Relaxed surfaces of AlBiPd2 (P4/nmm)

Miller indices refer to the conventional cell with roughly a = 4.3 Å, c = 8.0 Å. A slab's termination, or an adsorbate's site, needn't be the most stable one. Unless it was free, the lattice is the bulk crystal's, which may come from another functional.

A (001) slab (2 Al, 2 Bi and 4 Pd atoms), relaxed in r2SCAN:
8
Lattice="4.1011 0 0 0 4.1011 0 0 0 21.7171" pbc="T T F"
Bi 1.025 1.025 7.304
Pd 3.076 1.025 9.298
Pd 1.025 3.076 9.298
Al 3.076 3.076 10.836
Al 1.025 1.025 10.881
Pd 3.076 1.025 12.419
Pd 1.025 3.076 12.419
Bi 3.076 3.076 14.413

A (001) slab with F added as an adsorbate (4 Al, 4 Bi, 1 F and 8 Pd atoms), relaxed in r2SCAN with the first 10 atoms held:
17
Lattice="4.1011 4.1011 0 -4.1011 4.1011 0 0 0 21.7171" pbc="T T F"
Bi 1.025 1.025 6.054
Bi 1.025 5.126 6.054
Pd -1.025 1.025 8.048
Pd -3.076 3.076 8.048
Pd 1.025 3.076 8.048
Pd -1.025 5.126 8.048
Al 1.025 1.025 9.631
Al -1.025 3.076 9.586
Al 3.076 3.076 9.586
Al 1.025 5.126 9.631
Pd -1.025 1.025 11.068
Pd -1.025 5.126 11.118
Pd -3.076 3.076 11.248
Pd 1.025 3.076 11.248
Bi -1.025 3.018 13.216
Bi 3.076 3.134 13.216
F -1.025 5.126 14.2

A (001) slab with F added as an adsorbate (4 Al, 4 Bi, 1 F and 8 Pd atoms), relaxed in r2SCAN with the first 10 atoms held:
17
Lattice="4.1011 4.1011 0 -4.1011 4.1011 0 0 0 21.7171" pbc="T T F"
Bi 1.025 1.025 6.054
Bi 1.025 5.126 6.054
Pd -1.025 1.025 8.048
Pd -3.076 3.076 8.048
Pd 1.025 3.076 8.048
Pd -1.025 5.126 8.048
Al 1.025 1.025 9.631
Al -1.025 3.076 9.586
Al 3.076 3.076 9.586
Al 1.025 5.126 9.631
Pd -1.034 1.047 11.12
Pd -3.054 3.067 11.12
Pd 1.043 3.065 11.154
Pd -1.036 5.144 11.154
Bi -1.002 3.099 13.169
Bi 2.158 2.158 13.561
F 0.651 0.651 13.907

A (001) slab (4 Al, 4 Bi and 8 Pd atoms), relaxed in r2SCAN with the first 10 atoms held:
16
Lattice="4.1011 4.1011 0 -4.1011 4.1011 0 0 0 21.7171" pbc="T T F"
Bi 1.025 1.025 6.054
Bi 1.025 5.126 6.054
Pd -1.025 1.025 8.048
Pd -3.076 3.076 8.048
Pd 1.025 3.076 8.048
Pd -1.025 5.126 8.048
Al 1.025 1.025 9.631
Al -1.025 3.076 9.586
Al 3.076 3.076 9.586
Al 1.025 5.126 9.631
Pd -1.025 1.025 11.165
Pd -3.077 3.076 11.165
Pd 1.025 3.076 11.158
Pd -1.025 5.126 11.158
Bi -1.034 3.067 13.141
Bi 3.081 3.081 13.142
